Relaxed structures from a DFT study of the bcc Mo(110) / Rh2Si-terminated MnP-type RhSi(101) junction

They can include metastable forms and reference structures, such as a clean host or a free molecule. Learned potentials proposed many of the starting structures, and made any amorphous part.

The stack (40 Mo, 24 Rh and 24 Si atoms), relaxed in r2SCAN under constraints:
88
Lattice="6.2406 0 0 0 8.6816 0 0 0 36" pbc="T T F"
Mo 1.56 0 6.5
Mo 4.68 0 6.5
Mo 0 2.17 6.5
Mo 3.12 2.17 6.5
Mo 1.56 4.341 6.5
Mo 4.68 4.341 6.5
Mo 0 6.511 6.5
Mo 3.12 6.511 6.5
Mo 0 0 8.766
Mo 3.12 0 8.766
Mo 1.56 2.17 8.766
Mo 4.68 2.17 8.766
Mo 0 4.341 8.766
Mo 3.12 4.341 8.766
Mo 1.56 6.511 8.766
Mo 4.68 6.511 8.766
Mo 0.001 2.176 11.025
Mo 3.121 2.171 11.022
Mo 1.56 4.34 11.039
Mo 4.68 4.34 11.041
Mo 0 6.505 11.034
Mo 3.121 6.507 11.021
Mo 1.56 8.68 11.035
Mo 4.681 8.678 11.035
Mo 1.562 2.182 13.289
Mo 4.681 2.177 13.293
Mo 0.004 4.344 13.305
Mo 3.124 4.347 13.287
Mo 1.562 6.49 13.3
Mo 4.682 6.495 13.307
Mo 3.124 8.667 13.262
Mo 6.238 8.679 13.262
Mo 1.562 8.674 15.425
Mo 3.122 2.185 15.528
Mo 4.687 8.671 15.469
Mo 6.236 2.194 15.559
Mo 1.576 4.332 15.588
Mo 4.678 4.326 15.585
Mo 3.117 6.494 15.619
Mo 6.237 6.522 15.587
Rh 0.085 0.12 17.631
Rh 3.043 0.074 17.619
Si 4.678 1.985 17.645
Si 1.55 2.11 17.626
Si 1.532 6.422 17.664
Si 4.689 6.421 17.658
Rh 0.007 4.385 17.806
Rh 3.195 3.937 17.98
Si 4.686 8.249 19.334
Si 1.575 8.205 19.398
Si 1.513 3.455 19.819
Si 4.793 3.453 19.821
Rh 3.157 1.641 19.902
Rh 0.037 1.55 19.996
Rh 1.57 5.808 20.012
Rh 4.719 5.817 19.995
Rh 0.028 3.874 21.695
Rh 3.148 3.858 21.672
Rh 1.611 8.224 21.695
Rh 4.688 8.224 21.67
Si 0.022 6.347 21.83
Si 3.153 6.317 21.817
Si 3.151 1.463 22.345
Si 0.028 1.443 22.377
Si 1.589 3.374 23.409
Si 4.709 3.374 23.409
Si 1.589 7.153 23.895
Si 4.709 7.153 23.895
Rh 1.589 0.944 24.121
Rh 4.709 0.944 24.121
Rh 0.028 5.29 24.103
Rh 3.149 5.29 24.103
Rh 1.589 3.271 25.798
Rh 4.709 3.271 25.798
Rh 0.028 7.617 25.781
Rh 3.149 7.617 25.781
Si 0.028 1.408 26.007
Si 3.149 1.408 26.007
Si 0.028 5.187 26.492
Si 3.149 5.187 26.492
Si 1.589 7.113 27.537
Si 4.709 7.113 27.537
Si 1.589 2.211 28.022
Si 4.709 2.211 28.022
Rh 0.028 0.347 28.23
Rh 3.149 0.347 28.23
Rh 1.589 4.683 28.248
Rh 4.709 4.683 28.248

The stack (40 Mo, 24 Rh and 24 Si atoms), relaxed in r2SCAN under constraints:
88
Lattice="6.2406 0 0 0 8.6816 0 0 0 36" pbc="T T F"
Mo 1.56 0 6.5
Mo 4.68 0 6.5
Mo 0 2.17 6.5
Mo 3.12 2.17 6.5
Mo 1.56 4.341 6.5
Mo 4.68 4.341 6.5
Mo 0 6.511 6.5
Mo 3.12 6.511 6.5
Mo 0 0 8.766
Mo 3.12 0 8.766
Mo 1.56 2.17 8.766
Mo 4.68 2.17 8.766
Mo 0 4.341 8.766
Mo 3.12 4.341 8.766
Mo 1.56 6.511 8.766
Mo 4.68 6.511 8.766
Mo 0.001 2.18 11.03
Mo 3.121 2.18 11.03
Mo 1.56 4.341 11.031
Mo 4.68 4.341 11.031
Mo 0 6.505 11.027
Mo 3.12 6.505 11.027
Mo 1.56 8.675 11.023
Mo 4.68 8.675 11.023
Mo 0.002 0.03 13.253
Mo 3.122 0.03 13.253
Mo 1.559 2.185 13.28
Mo 4.679 2.185 13.28
Mo 0.001 4.319 13.337
Mo 3.121 4.319 13.337
Mo 1.56 6.482 13.283
Mo 4.68 6.482 13.283
Mo 3.116 6.563 15.398
Mo 6.236 6.563 15.398
Mo 0.002 2.174 15.524
Mo 3.122 2.174 15.524
Mo 1.562 8.672 15.508
Mo 4.682 8.672 15.508
Mo 1.562 4.317 15.756
Mo 4.682 4.317 15.756
Rh 1.564 1.725 17.698
Rh 4.684 1.725 17.698
Si 0.002 8.424 17.705
Si 3.123 8.424 17.705
Rh 0.006 5.861 17.799
Rh 3.126 5.861 17.799
Si 0.004 3.537 18.215
Si 3.124 3.537 18.215
Si 1.566 5.441 19.471
Si 4.687 5.441 19.471
Si 1.564 0.596 19.884
Si 4.684 0.596 19.884
Rh 0.003 7.435 20.075
Rh 3.124 7.435 20.075
Rh 1.564 3.066 20.158
Rh 4.684 3.066 20.158
Rh 0.005 1.054 21.782
Rh 3.125 1.054 21.782
Rh 1.566 5.417 21.818
Rh 4.686 5.417 21.818
Si 0.005 3.535 21.995
Si 3.125 3.535 21.995
Si 0.004 7.334 22.478
Si 3.124 7.334 22.478
Si 1.564 0.565 23.532
Si 4.685 0.565 23.532
Si 1.564 4.344 24.017
Si 4.685 4.344 24.017
Rh 0.004 2.481 24.225
Rh 3.124 2.481 24.225
Rh 1.564 6.816 24.243
Rh 4.685 6.816 24.243
Rh 1.564 0.462 25.921
Rh 4.685 0.462 25.921
Rh 0.004 4.808 25.903
Rh 3.124 4.808 25.903
Si 0.004 7.28 26.129
Si 3.124 7.28 26.129
Si 0.004 2.378 26.614
Si 3.124 2.378 26.614
Si 1.564 4.304 27.659
Si 4.685 4.304 27.659
Si 1.564 8.083 28.144
Si 4.685 8.083 28.144
Rh 1.564 1.874 28.37
Rh 4.685 1.874 28.37
Rh 0.004 6.22 28.353
Rh 3.124 6.22 28.353

The stack (40 Mo, 24 Rh and 24 Si atoms), relaxed in r2SCAN under constraints:
88
Lattice="6.2406 0 0 0 8.6816 0 0 0 36" pbc="T T F"
Mo 1.56 0 6.5
Mo 4.68 0 6.5
Mo 0 2.17 6.5
Mo 3.12 2.17 6.5
Mo 1.56 4.341 6.5
Mo 4.68 4.341 6.5
Mo 0 6.511 6.5
Mo 3.12 6.511 6.5
Mo 0 0 8.766
Mo 3.12 0 8.766
Mo 1.56 2.17 8.766
Mo 4.68 2.17 8.766
Mo 0 4.341 8.766
Mo 3.12 4.341 8.766
Mo 1.56 6.511 8.766
Mo 4.68 6.511 8.766
Mo 0 2.177 11.023
Mo 3.12 2.177 11.023
Mo 1.56 4.347 11.027
Mo 4.68 4.347 11.027
Mo 0 6.511 11.031
Mo 3.12 6.511 11.031
Mo 1.559 8.672 11.03
Mo 4.68 8.672 11.03
Mo 1.558 2.14 13.253
Mo 4.679 2.14 13.253
Mo 0 4.37 13.283
Mo 3.121 4.37 13.283
Mo 1.56 6.533 13.337
Mo 4.68 6.533 13.337
Mo 0.001 8.667 13.28
Mo 3.122 8.667 13.28
Mo 1.565 4.289 15.397
Mo 4.685 4.289 15.397
Mo 3.119 2.18 15.508
Mo 6.239 2.18 15.508
Mo 1.558 8.678 15.524
Mo 4.678 8.678 15.524
Mo 3.119 6.535 15.756
Mo 6.239 6.535 15.756
Rh 3.116 0.444 17.698
Rh 6.237 0.444 17.698
Si 1.558 2.425 17.706
Si 4.678 2.425 17.706
Rh 1.554 4.988 17.799
Rh 4.674 4.988 17.799
Si 1.556 7.313 18.215
Si 4.676 7.313 18.215
Si 3.114 5.409 19.471
Si 6.234 5.409 19.471
Si 3.116 1.572 19.884
Si 6.237 1.572 19.884
Rh 1.556 3.415 20.075
Rh 4.677 3.415 20.075
Rh 3.117 7.783 20.158
Rh 6.237 7.783 20.158
Rh 1.555 1.114 21.782
Rh 4.676 1.114 21.782
Rh 3.115 5.433 21.818
Rh 6.235 5.433 21.818
Si 1.555 7.315 21.995
Si 4.675 7.315 21.995
Si 1.556 3.516 22.478
Si 4.676 3.516 22.478
Si 3.116 1.603 23.532
Si 6.236 1.603 23.532
Si 3.116 6.506 24.017
Si 6.236 6.506 24.017
Rh 3.116 4.033 24.243
Rh 6.236 4.033 24.243
Rh 1.556 8.369 24.225
Rh 4.676 8.369 24.225
Rh 3.116 1.706 25.921
Rh 6.236 1.706 25.921
Rh 1.556 6.042 25.903
Rh 4.676 6.042 25.903
Si 1.556 3.57 26.129
Si 4.676 3.57 26.129
Si 1.556 8.472 26.614
Si 4.676 8.472 26.614
Si 3.116 6.546 27.659
Si 6.236 6.546 27.659
Si 3.116 2.767 28.144
Si 6.236 2.767 28.144
Rh 3.116 0.294 28.37
Rh 6.236 0.294 28.37
Rh 1.556 4.63 28.353
Rh 4.676 4.63 28.353

The stack (40 Mo, 24 Rh and 24 Si atoms), relaxed in r2SCAN under constraints:
88
Lattice="6.2406 0 0 0 8.6816 0 0 0 36" pbc="T T F"
Mo 1.56 0 6.5
Mo 4.68 0 6.5
Mo 0 2.17 6.5
Mo 3.12 2.17 6.5
Mo 1.56 4.341 6.5
Mo 4.68 4.341 6.5
Mo 0 6.511 6.5
Mo 3.12 6.511 6.5
Mo 0 0 8.766
Mo 3.12 0 8.766
Mo 1.56 2.17 8.766
Mo 4.68 2.17 8.766
Mo 0 4.341 8.766
Mo 3.12 4.341 8.766
Mo 1.56 6.511 8.766
Mo 4.68 6.511 8.766
Mo 1.56 0.001 11.017
Mo 0 2.17 11.036
Mo 3.12 2.17 11.036
Mo 1.561 4.346 11.012
Mo 4.681 4.341 11.036
Mo 0.002 6.514 11.036
Mo 3.12 6.514 11.035
Mo 4.68 8.68 11.031
Mo 1.561 2.182 13.25
Mo 4.683 2.159 13.288
Mo 0.001 4.351 13.293
Mo 3.117 4.356 13.293
Mo 1.56 6.513 13.272
Mo 4.679 6.511 13.306
Mo 3.134 8.672 13.302
Mo 6.23 8.674 13.302
Mo 0.042 2.186 15.498
Mo 3.067 2.18 15.48
Mo 4.687 4.314 15.532
Mo 1.55 8.672 15.476
Mo 1.568 4.359 15.568
Mo 0.024 6.5 15.562
Mo 3.108 6.511 15.572
Mo 4.678 8.666 15.637
Si 2.903 0.524 17.641
Si 3.251 4.432 17.645
Si 0.202 0.592 17.671
Rh 4.641 2.167 17.689
Si 6.122 4.349 17.659
Rh 4.728 6.297 17.755
Rh 1.487 7.26 17.919
Rh 1.632 2.746 17.962
Si 3.339 7.409 19.411
Si 5.969 7.426 19.457
Si 3.225 2.638 19.8
Si 6.136 2.635 19.758
Rh 1.556 0.729 19.878
Rh 0.021 5.101 20.01
Rh 3.108 5.105 20.015
Rh 4.668 0.679 20.066
Rh 1.557 3.057 21.633
Rh 4.686 3.115 21.674
Rh 0.016 7.451 21.746
Rh 3.106 7.453 21.733
Si 1.562 5.546 21.851
Si 4.683 5.563 21.851
Si 1.562 0.679 22.359
Si 4.681 0.696 22.418
Si 0.002 2.602 23.425
Si 3.122 2.602 23.425
Si 0.002 6.381 23.91
Si 3.122 6.381 23.91
Rh 0.002 0.172 24.136
Rh 3.122 0.172 24.136
Rh 1.562 4.518 24.119
Rh 4.682 4.518 24.119
Rh 0.002 2.499 25.814
Rh 3.122 2.499 25.814
Rh 1.562 6.845 25.796
Rh 4.682 6.845 25.796
Si 1.562 0.635 26.022
Si 4.682 0.635 26.022
Si 1.562 4.415 26.507
Si 4.682 4.415 26.507
Si 0.002 6.341 27.552
Si 3.122 6.341 27.552
Si 0.002 1.439 28.037
Si 3.122 1.439 28.037
Rh 1.562 8.257 28.246
Rh 4.682 8.257 28.246
Rh 0.002 3.911 28.264
Rh 3.122 3.911 28.264

The stack (40 Mo, 24 Rh and 24 Si atoms), relaxed in r2SCAN under constraints:
88
Lattice="6.2406 0 0 0 8.6816 0 0 0 36" pbc="T T F"
Mo 1.56 0 6.5
Mo 4.68 0 6.5
Mo 0 2.17 6.5
Mo 3.12 2.17 6.5
Mo 1.56 4.341 6.5
Mo 4.68 4.341 6.5
Mo 0 6.511 6.5
Mo 3.12 6.511 6.5
Mo 0 0 8.766
Mo 3.12 0 8.766
Mo 1.56 2.17 8.766
Mo 4.68 2.17 8.766
Mo 0 4.341 8.766
Mo 3.12 4.341 8.766
Mo 1.56 6.511 8.766
Mo 4.68 6.511 8.766
Mo 3.119 2.156 11.032
Mo 6.24 2.156 11.032
Mo 1.56 4.346 11.013
Mo 4.681 4.346 11.013
Mo 0 6.521 11.039
Mo 3.12 6.521 11.039
Mo 1.56 8.676 11.028
Mo 4.681 8.676 11.028
Mo 3.119 4.323 13.233
Mo 6.239 4.323 13.233
Mo 1.561 2.138 13.262
Mo 4.682 2.138 13.262
Mo 1.559 6.539 13.297
Mo 4.679 6.539 13.297
Mo 3.119 0.005 13.357
Mo 6.24 0.005 13.357
Mo 1.56 4.334 15.391
Mo 4.68 4.334 15.391
Mo 3.118 6.486 15.539
Mo 6.239 6.486 15.539
Mo 3.119 2.158 15.555
Mo 6.239 2.158 15.555
Mo 1.561 0.009 15.732
Mo 4.681 0.009 15.732
Si 3.12 4.642 17.449
Si 6.24 4.642 17.449
Rh 1.559 2.682 17.752
Rh 4.678 2.682 17.752
Si 3.118 0.804 18.002
Si 6.238 0.805 18
Rh 0.005 7.179 18.005
Rh 3.126 7.179 18.004
Si 1.565 6.078 19.432
Si 4.685 6.078 19.432
Rh 0.001 4.09 19.912
Rh 3.122 4.09 19.913
Si 1.564 2.18 20.037
Si 4.684 2.18 20.037
Rh 1.568 8.445 20.139
Rh 4.687 8.445 20.139
Rh 0.004 1.665 21.761
Rh 3.124 1.665 21.761
Rh 1.564 5.975 21.766
Rh 4.685 5.975 21.766
Si 0.005 7.874 21.933
Si 3.125 7.874 21.933
Si 0.004 4.099 22.414
Si 3.124 4.099 22.414
Si 1.564 2.159 23.498
Si 4.685 2.159 23.498
Si 1.564 7.062 23.983
Si 4.685 7.062 23.983
Rh 0.004 0.244 24.191
Rh 3.124 0.244 24.191
Rh 1.564 4.589 24.209
Rh 4.685 4.589 24.209
Rh 1.564 2.262 25.887
Rh 4.685 2.262 25.887
Rh 0.004 6.598 25.869
Rh 3.124 6.598 25.869
Si 0.004 4.126 26.095
Si 3.124 4.126 26.095
Si 0.004 0.346 26.58
Si 3.124 0.346 26.58
Si 1.564 7.102 27.625
Si 4.685 7.102 27.625
Si 1.564 3.322 28.11
Si 4.685 3.322 28.11
Rh 1.564 0.85 28.336
Rh 4.685 0.85 28.336
Rh 0.004 5.186 28.318
Rh 3.124 5.186 28.318

The stack (39 Mo, 24 Rh and 24 Si atoms), relaxed in r2SCAN under constraints:
87
Lattice="6.2406 0 0 0 8.6816 0 0 0 36" pbc="T T F"
Mo 1.56 0 6.5
Mo 4.68 0 6.5
Mo 0 2.17 6.5
Mo 3.12 2.17 6.5
Mo 1.56 4.341 6.5
Mo 4.68 4.341 6.5
Mo 0 6.511 6.5
Mo 3.12 6.511 6.5
Mo 0 0 8.766
Mo 3.12 0 8.766
Mo 1.56 2.17 8.766
Mo 4.68 2.17 8.766
Mo 0 4.341 8.766
Mo 3.12 4.341 8.766
Mo 1.56 6.511 8.766
Mo 4.68 6.511 8.766
Mo 0 2.169 11.013
Mo 3.119 2.169 11.014
Mo 1.561 4.353 11.029
Mo 0 6.509 11.024
Mo 3.12 6.509 11.023
Mo 4.681 8.675 11.021
Mo 4.681 4.345 11.052
Mo 1.56 8.672 11.052
Mo 4.681 2.141 13.272
Mo 1.561 2.206 13.258
Mo 0.005 4.348 13.266
Mo 3.115 4.351 13.266
Mo 1.56 6.489 13.337
Mo 4.68 6.533 13.34
Mo 3.145 8.658 13.277
Mo 6.216 8.662 13.276
Mo 1.56 0.062 15.327
Mo 4.681 4.335 15.45
Mo 3.142 2.117 15.481
Mo 6.218 2.117 15.484
Mo 1.56 4.317 15.528
Mo 3.13 6.504 15.671
Mo 6.231 6.501 15.667
Rh 4.679 8.3 17.363
Si 1.56 2.11 17.629
Si 4.679 2.063 17.614
Rh 3.191 4.057 17.617
Rh 6.17 4.057 17.618
Rh 1.56 8.179 17.691
Si 4.681 5.965 17.973
Si 1.56 5.852 18.056
Si 3.229 7.843 19.244
Si 6.131 7.844 19.244
Si 3.123 2.946 19.757
Si 6.237 2.946 19.757
Rh 1.559 1.116 19.924
Rh 4.68 1.077 19.93
Rh 3.144 5.468 19.985
Rh 6.216 5.469 19.986
Rh 1.56 3.446 21.614
Rh 4.681 3.436 21.614
Rh 3.133 7.797 21.637
Rh 6.228 7.797 21.638
Si 1.56 5.929 21.808
Si 4.681 5.92 21.837
Si 1.56 1.018 22.311
Si 4.68 1.024 22.318
Si -0.001 2.951 23.361
Si 3.12 2.951 23.361
Si -0.001 6.73 23.846
Si 3.12 6.73 23.846
Rh -0.001 0.521 24.073
Rh 3.12 0.521 24.073
Rh 1.56 4.867 24.055
Rh 4.68 4.867 24.055
Rh 1.56 7.194 25.732
Rh 4.68 7.194 25.732
Rh -0.001 2.848 25.75
Rh 3.12 2.848 25.75
Si 1.56 0.985 25.958
Si 4.68 0.985 25.958
Si 1.56 4.764 26.444
Si 4.68 4.764 26.444
Si -0.001 6.69 27.488
Si 3.12 6.69 27.488
Si -0.001 1.788 27.974
Si 3.12 1.788 27.974
Rh -0.001 4.26 28.2
Rh 3.12 4.26 28.2
Rh 1.56 8.606 28.182
Rh 4.68 8.606 28.182

One of the parted halves (40 Mo atoms), relaxed in r2SCAN with the first 16 atoms held:
40
Lattice="6.2406 0 0 0 8.6816 0 0 0 36" pbc="T T F"
Mo 1.56 0 6.5
Mo 4.68 0 6.5
Mo 0 2.17 6.5
Mo 3.12 2.17 6.5
Mo 1.56 4.341 6.5
Mo 4.68 4.341 6.5
Mo 0 6.511 6.5
Mo 3.12 6.511 6.5
Mo 0 0 8.766
Mo 3.12 0 8.766
Mo 1.56 2.17 8.766
Mo 4.68 2.17 8.766
Mo 0 4.341 8.766
Mo 3.12 4.341 8.766
Mo 1.56 6.511 8.766
Mo 4.68 6.511 8.766
Mo 1.56 0 11.03
Mo 4.68 0 11.03
Mo 0 2.171 11.03
Mo 3.12 2.17 11.03
Mo 1.56 4.341 11.03
Mo 4.68 4.341 11.03
Mo 0 6.511 11.03
Mo 3.12 6.511 11.03
Mo 0 0 13.298
Mo 3.12 0 13.298
Mo 1.56 2.171 13.298
Mo 4.68 2.17 13.298
Mo 0 4.341 13.298
Mo 3.12 4.341 13.298
Mo 1.56 6.511 13.298
Mo 4.68 6.511 13.298
Mo 1.559 0 15.476
Mo 4.68 0 15.476
Mo 0 2.171 15.477
Mo 3.12 2.17 15.476
Mo 1.56 4.34 15.476
Mo 4.68 4.341 15.477
Mo 0 6.511 15.476
Mo 3.12 6.512 15.476

One of the parted halves (24 Rh and 24 Si atoms), relaxed in r2SCAN with the first 24 atoms held:
48
Lattice="6.2406 0 0 0 8.6816 0 0 0 36" pbc="T T F"
Si 1.564 0.565 23.532
Si 4.685 0.565 23.532
Si 1.564 4.344 24.017
Si 4.685 4.344 24.017
Rh 0.004 2.481 24.225
Rh 3.124 2.481 24.225
Rh 1.564 6.816 24.243
Rh 4.685 6.816 24.243
Rh 1.564 0.462 25.921
Rh 4.685 0.462 25.921
Rh 0.004 4.808 25.903
Rh 3.124 4.808 25.903
Si 0.004 7.28 26.129
Si 3.124 7.28 26.129
Si 0.004 2.378 26.614
Si 3.124 2.378 26.614
Si 1.564 4.304 27.659
Si 4.685 4.304 27.659
Si 1.564 8.083 28.144
Si 4.685 8.083 28.144
Rh 1.564 1.874 28.37
Rh 4.685 1.874 28.37
Rh 0.004 6.22 28.353
Rh 3.124 6.22 28.353
Rh 1.564 1.589 17.789
Rh 4.684 1.587 17.79
Rh 0.006 5.922 17.769
Rh 3.126 5.922 17.769
Si 0.005 8.422 17.875
Si 3.123 8.422 17.874
Si 0.005 3.524 18.287
Si 3.125 3.524 18.286
Si 1.566 5.454 19.392
Si 4.686 5.453 19.392
Si 1.564 0.569 19.906
Si 4.684 0.569 19.907
Rh 1.566 3.061 20.147
Rh 4.686 3.061 20.147
Rh 0.003 7.409 20.117
Rh 3.124 7.409 20.116
Rh 0.004 1.06 21.788
Rh 3.125 1.06 21.788
Rh 1.565 5.41 21.793
Rh 4.686 5.411 21.793
Si 0.005 3.542 21.997
Si 3.125 3.543 21.998
Si 0.004 7.318 22.496
Si 3.124 7.318 22.495
